Relaxed structures from a DFT study of the reaction SiH4(g) → SiH3* + H* (dissociative adsorption; SiH3 goes to the P atom and H to the In atom) at two bonded surface atoms (bare In and bare P) on clean InP(110)

They can include metastable forms, forms that only their symmetry keeps from distorting, and reference structures, such as a clean host or a free molecule. Many lattices were held, and may come from another functional. Learned potentials proposed many of the starting structures, and made any amorphous part.

A slab (16 H, 30 In, 30 P and 1 Si atoms), relaxed in r2SCAN+rVV10 with the first 24 atoms held:
77
Lattice="12.4857 0 0 0 11.7716 0 0 0 25" pbc="T T F"
H 0 1.01 6
H 4.162 1.01 6
H 8.324 1.01 6
H 0 6.896 6
H 4.162 6.896 6
H 8.324 6.896 6
H 2.081 3.589 6.261
H 6.243 3.589 6.261
H 10.405 3.589 6.261
H 2.081 9.475 6.261
H 6.243 9.475 6.261
H 10.405 9.475 6.261
In 0 0 7.429
In 4.162 0 7.429
In 8.324 0 7.429
P 2.081 4.414 7.429
P 6.243 4.414 7.429
P 10.405 4.414 7.429
In 0 5.886 7.429
In 4.162 5.886 7.429
In 8.324 5.886 7.429
P 2.081 10.3 7.429
P 6.243 10.3 7.429
P 10.405 10.3 7.429
P 4.158 1.391 9.531
P 8.323 1.388 9.534
P 12.482 1.389 9.532
In 2.075 2.866 9.48
In 6.242 2.862 9.477
In 10.402 2.866 9.482
P 4.159 7.276 9.529
P 8.322 7.276 9.533
P 12.482 7.275 9.534
In 6.24 8.749 9.478
In 2.077 8.751 9.48
In 10.403 8.752 9.481
P 2.076 4.302 11.595
P 6.24 4.297 11.595
P 10.397 4.303 11.599
In 4.161 5.782 11.57
In 8.314 5.788 11.58
In 12.48 5.784 11.58
P 2.075 10.192 11.594
P 6.236 10.184 11.597
P 10.395 10.189 11.597
In 4.16 11.675 11.578
In 8.31 11.675 11.583
In 12.477 11.669 11.575
P 4.156 7.271 13.64
P 4.16 1.396 13.66
P 8.316 1.391 13.671
P 12.482 1.387 13.658
In 2.074 2.866 13.749
P 8.321 7.274 13.667
P 12.483 7.272 13.668
In 2.08 8.747 13.74
In 6.235 8.743 13.749
In 10.404 8.748 13.748
In 6.236 2.877 13.761
In 10.402 2.862 13.751
In 8.313 5.386 15.335
In 12.48 5.385 15.336
In 4.171 11.28 15.319
In 8.324 11.268 15.328
In 12.481 11.271 15.32
In 4.146 5.435 15.368
P 2.073 4.137 15.968
P 10.397 4.142 15.978
P 6.227 4.157 15.983
P 2.087 10.039 15.962
P 6.241 10.024 15.977
P 10.406 10.025 15.977
H 3.919 7.158 16.97
H 1.671 7.153 17.859
Si 3.101 7.209 18.229
H 3.443 8.463 18.933
H 3.471 6.026 19.038

A slab (16 H, 30 In, 30 P and 1 Si atoms), relaxed in r2SCAN+rVV10 with the first 24 atoms held:
77
Lattice="12.4857 0 0 0 11.7716 0 0 0 25" pbc="T T F"
H 0 1.01 6
H 4.162 1.01 6
H 8.324 1.01 6
H 0 6.896 6
H 4.162 6.896 6
H 8.324 6.896 6
H 2.081 3.589 6.261
H 6.243 3.589 6.261
H 10.405 3.589 6.261
H 2.081 9.475 6.261
H 6.243 9.475 6.261
H 10.405 9.475 6.261
In 0 0 7.429
In 4.162 0 7.429
In 8.324 0 7.429
P 2.081 4.414 7.429
P 6.243 4.414 7.429
P 10.405 4.414 7.429
In 0 5.886 7.429
In 4.162 5.886 7.429
In 8.324 5.886 7.429
P 2.081 10.3 7.429
P 6.243 10.3 7.429
P 10.405 10.3 7.429
P 0 1.385 9.535
P 4.166 1.382 9.538
P 8.326 1.391 9.531
In 2.084 2.852 9.454
In 6.244 2.863 9.477
In 10.407 2.866 9.482
P 0 7.289 9.525
P 4.167 7.266 9.543
P 8.324 7.271 9.538
In 6.241 8.746 9.476
In 2.096 8.75 9.483
In 10.397 8.752 9.479
P 2.088 4.338 11.529
P 6.249 4.3 11.59
P 10.401 4.308 11.601
In 4.19 5.799 11.617
In 8.317 5.797 11.598
In 12.474 5.795 11.562
P 2.087 10.176 11.608
P 6.254 10.175 11.596
P 10.394 10.191 11.594
In 0.001 11.654 11.574
In 4.175 11.655 11.581
In 8.315 11.684 11.584
P 0.005 1.387 13.648
In 2.107 2.821 13.57
P 0.015 7.306 13.64
P 4.186 1.38 13.664
P 8.297 1.41 13.661
In 10.399 2.846 13.734
P 4.185 7.214 13.715
P 8.327 7.267 13.699
In 10.398 8.763 13.75
In 6.22 2.929 13.775
In 2.151 8.737 13.769
In 6.222 8.74 13.751
In 12.324 5.446 15.288
In 0.021 11.28 15.327
In 8.322 11.286 15.315
In 8.294 5.369 15.369
In 4.169 11.277 15.352
P 2.131 4.389 15.616
In 4.369 5.835 15.88
P 6.24 4.122 16.009
P 10.381 4.101 15.997
P 2.088 10.031 15.987
P 6.255 10.033 15.977
P 10.411 10.052 15.968
H 0.739 1.988 16.973
H 3.139 1.958 17.152
Si 1.94 2.84 17.211
H 4.104 6.811 17.281
H 1.845 3.447 18.558

A slab (16 H, 30 In, 30 P and 1 Si atoms), relaxed in r2SCAN+rVV10 with the first 24 atoms held:
77
Lattice="12.4857 0 0 0 11.7716 0 0 0 25" pbc="T T F"
H 0 1.01 6
H 4.162 1.01 6
H 8.324 1.01 6
H 0 6.896 6
H 4.162 6.896 6
H 8.324 6.896 6
H 2.081 3.589 6.261
H 6.243 3.589 6.261
H 10.405 3.589 6.261
H 2.081 9.475 6.261
H 6.243 9.475 6.261
H 10.405 9.475 6.261
In 0 0 7.429
In 4.162 0 7.429
In 8.324 0 7.429
P 2.081 4.414 7.429
P 6.243 4.414 7.429
P 10.405 4.414 7.429
In 0 5.886 7.429
In 4.162 5.886 7.429
In 8.324 5.886 7.429
P 2.081 10.3 7.429
P 6.243 10.3 7.429
P 10.405 10.3 7.429
P 0 1.391 9.532
P 4.162 1.39 9.532
P 8.323 1.389 9.534
In 2.081 2.866 9.48
In 6.243 2.865 9.48
In 10.404 2.865 9.482
P 0 7.276 9.53
P 4.162 7.275 9.535
P 8.325 7.275 9.534
In 6.244 8.749 9.478
In 2.08 8.75 9.48
In 10.406 8.751 9.48
P 2.082 4.302 11.593
P 6.241 4.298 11.599
P 10.399 4.303 11.596
In 4.164 5.787 11.582
In 8.317 5.788 11.582
In 12.483 5.78 11.57
P 2.085 10.192 11.592
P 6.245 10.183 11.598
P 10.403 10.189 11.596
In -0.001 11.669 11.574
In 4.171 11.674 11.578
In 8.321 11.675 11.582
P 0 7.27 13.64
P 4.159 1.391 13.662
P 8.33 1.392 13.669
P 12.479 1.392 13.655
In 2.072 2.864 13.745
P 4.156 7.273 13.672
P 8.326 7.275 13.669
In 2.071 8.749 13.739
In 10.412 8.747 13.746
In 6.245 2.861 13.754
In 10.409 2.879 13.759
In 6.241 8.743 13.751
In 4.157 5.378 15.333
In 8.327 5.386 15.336
In 4.168 11.272 15.321
In 8.323 11.268 15.327
In 12.475 11.284 15.321
In 0.008 5.435 15.368
P 2.077 4.13 15.965
P 6.244 4.142 15.979
P 10.414 4.157 15.984
P 2.073 10.043 15.959
P 6.242 10.025 15.978
P 10.407 10.026 15.976
H 0.304 7.147 16.976
H 2.601 7.148 17.731
Si 1.194 7.186 18.186
H 0.887 8.425 18.929
H 0.883 5.987 18.996
